Relaxed structures from a DFT study of AlCpI adsorbed on Al/Ir-terminated IrAl(110)

They can include metastable forms and reference structures, such as a clean host or a free molecule. Learned potentials proposed many of the starting structures, and made any amorphous part.

A slab (Al33C5H5IIr32), relaxed in rev-vdW-DF2 with the first 32 atoms held:
76
Lattice="10.4141 0 0 -3.4714 9.8185 0 0 0 22.5" pbc="T T F"
Ir 0.868 1.227 6
Al 3.471 1.227 6
Ir 6.075 1.227 6
Al 8.678 1.227 6
Al 0 3.682 6
Ir 2.603 3.682 6
Al 5.207 3.682 6
Ir 7.81 3.682 6
Ir -0.868 6.136 6
Al 1.736 6.136 6
Ir 4.339 6.136 6
Al 6.943 6.136 6
Al -1.736 8.591 6
Ir 0.868 8.591 6
Al 3.471 8.591 6
Ir 6.075 8.591 6
Al 0 0 8.126
Ir 2.603 0 8.126
Al 5.207 0 8.126
Ir 7.81 0 8.126
Ir -0.868 2.455 8.126
Al 1.736 2.455 8.126
Ir 4.339 2.455 8.126
Al 6.943 2.455 8.126
Al -1.736 4.909 8.126
Ir 0.868 4.909 8.126
Al 3.471 4.909 8.126
Ir 6.075 4.909 8.126
Ir -2.603 7.364 8.126
Al 0 7.364 8.126
Ir 2.603 7.364 8.126
Al 5.207 7.364 8.126
Ir 0.872 1.224 10.197
Ir 6.04 1.242 10.223
Al -0.003 3.671 10.243
Ir 2.626 3.658 10.229
Ir 7.785 3.71 10.223
Ir -0.86 6.129 10.203
Ir 4.369 6.123 10.229
Ir 0.878 8.586 10.203
Al 3.48 8.598 10.243
Ir 6.079 8.588 10.197
Al 3.466 1.21 10.303
Al 8.683 1.224 10.275
Al 5.212 3.678 10.292
Al 1.734 6.138 10.295
Al 6.957 6.148 10.303
Al -1.733 8.589 10.256
Ir -0.849 2.484 12.269
Ir 0.863 4.895 12.326
Ir -2.583 7.411 12.29
Ir 2.615 7.373 12.326
Ir -0.905 9.783 12.289
Ir 4.317 9.79 12.269
Al 7.019 2.401 12.39
Ir 4.378 2.472 12.426
Al 3.482 4.902 12.397
Ir 6.072 4.866 12.426
Al 10.386 0.019 12.536
Al 1.73 2.443 12.478
Al -1.704 4.957 12.496
Al -0.005 7.367 12.515
Al 5.216 7.373 12.478
Al 1.702 9.773 12.496
Al 2.077 5.895 14.3
C 5.257 2.726 14.451
C 3.877 3.161 14.487
C 6.125 3.952 14.451
C 5.255 5.109 14.487
C 3.818 4.664 14.71
H 5.598 1.813 14.945
H 7.099 3.935 14.945
H 3.117 2.533 14.959
H 5.594 6.034 14.96
H 3.576 4.835 15.781
I 1.099 6.587 16.523

A slab (Al33C5H5IIr32), relaxed in rev-vdW-DF2 with the first 32 atoms held:
76
Lattice="10.4141 0 0 -3.4714 9.8185 0 0 0 22.5" pbc="T T F"
Ir 0.868 1.227 6
Al 3.471 1.227 6
Ir 6.075 1.227 6
Al 8.678 1.227 6
Al 0 3.682 6
Ir 2.603 3.682 6
Al 5.207 3.682 6
Ir 7.81 3.682 6
Ir -0.868 6.136 6
Al 1.736 6.136 6
Ir 4.339 6.136 6
Al 6.943 6.136 6
Al -1.736 8.591 6
Ir 0.868 8.591 6
Al 3.471 8.591 6
Ir 6.075 8.591 6
Al 0 0 8.126
Ir 2.603 0 8.126
Al 5.207 0 8.126
Ir 7.81 0 8.126
Ir -0.868 2.455 8.126
Al 1.736 2.455 8.126
Ir 4.339 2.455 8.126
Al 6.943 2.455 8.126
Al -1.736 4.909 8.126
Ir 0.868 4.909 8.126
Al 3.471 4.909 8.126
Ir 6.075 4.909 8.126
Ir -2.603 7.364 8.126
Al 0 7.364 8.126
Ir 2.603 7.364 8.126
Al 5.207 7.364 8.126
Ir 0.874 1.221 10.191
Ir 6.036 1.246 10.228
Ir 2.602 3.657 10.227
Ir 7.779 3.708 10.217
Ir -0.842 6.118 10.224
Ir 4.368 6.141 10.217
Ir 0.894 8.577 10.211
Ir 6.085 8.588 10.198
Al 3.469 1.204 10.311
Al 8.683 1.217 10.259
Al -0.007 3.666 10.269
Al 5.213 3.678 10.287
Al 1.732 6.136 10.297
Al 6.956 6.153 10.303
Al -1.729 8.592 10.26
Al 3.489 8.611 10.265
Ir 7.824 0.007 12.281
Ir 9.538 2.428 12.264
Al 3.499 4.885 12.255
Ir -2.559 7.4 12.294
Ir -0.891 9.777 12.3
Al 1.717 2.367 12.444
Al 7.005 2.404 12.403
Ir 0.891 4.849 12.4
Ir 6.062 4.877 12.441
Al 8.67 4.924 12.397
Ir 2.611 7.356 12.361
Ir 4.372 2.502 12.453
Al 0.012 7.396 12.496
Al 5.236 7.398 12.467
Al 1.723 9.785 12.474
Al 6.936 9.815 12.598
Al 2.469 6.026 14.342
C 6.2 3.912 14.438
C 5.279 2.719 14.452
C 3.92 3.215 14.54
C 5.385 5.104 14.547
H 5.597 1.793 14.939
H 7.194 3.838 14.885
C 3.957 4.707 14.89
H 3.147 2.6 15.007
H 5.805 6.003 15.006
I 0.303 4.812 15.226
H 3.868 4.746 15.999
